Relaxed surfaces of V2O5 (Pnma)

Miller indices refer to the conventional cell with roughly a = 9.9 Å, b = 3.6 Å, c = 10.2 Å. A slab's termination, or an adsorbate's site, needn't be the most stable one. Unless it was free, the lattice is the bulk crystal's, which may come from another functional.

A (001) slab (40 O and 16 V atoms), relaxed in r2SCAN:
56
Lattice="3.5599 0 0 0 9.986 0 0 0 34.6299" pbc="T T F"
O 0.89 5.038 7.308
O 0.89 7.515 8.344
O 2.67 2.004 8.45
V 0.89 5.754 8.691
O 2.67 5.688 9.315
O 2.67 9.253 9.405
V 0.89 8.709 9.657
V 2.67 1.243 9.819
O 0.89 0.694 10.053
O 0.89 4.373 10.132
V 2.67 4.306 10.741
O 2.67 2.557 11.027
O 0.89 7.84 10.965
O 2.67 4.991 12.158
O 2.67 0.005 12.346
O 2.67 7.536 13.419
O 0.89 2.912 13.566
V 2.67 9.272 13.747
O 0.89 5.697 14.428
O 0.89 9.343 14.361
V 2.67 6.24 14.654
V 0.89 3.733 14.902
O 2.67 4.276 15.126
O 2.67 0.635 15.21
V 0.89 0.709 15.825
O 2.67 7.054 15.994
O 0.89 2.447 16.147
O 0.89 9.979 17.226
O 0.89 4.986 17.404
O 0.89 7.44 18.483
O 2.67 2.061 18.636
V 0.89 5.702 18.805
O 2.67 5.628 19.42
O 2.67 9.269 19.504
V 0.89 8.726 19.728
V 2.67 1.247 19.976
O 0.89 0.704 20.202
O 0.89 4.35 20.269
V 2.67 4.279 20.883
O 0.89 7.904 21.064
O 2.67 2.543 21.211
O 2.67 4.998 22.283
O 2.67 9.984 22.472
O 2.67 7.55 23.603
O 0.89 2.847 23.665
V 2.67 9.299 23.888
O 0.89 9.366 24.498
O 0.89 5.687 24.577
V 2.67 6.236 24.811
V 0.89 3.716 24.973
O 2.67 4.26 25.225
O 2.67 0.695 25.315
V 0.89 0.761 25.939
O 2.67 6.997 26.18
O 0.89 2.522 26.285
O 0.89 0.045 27.322
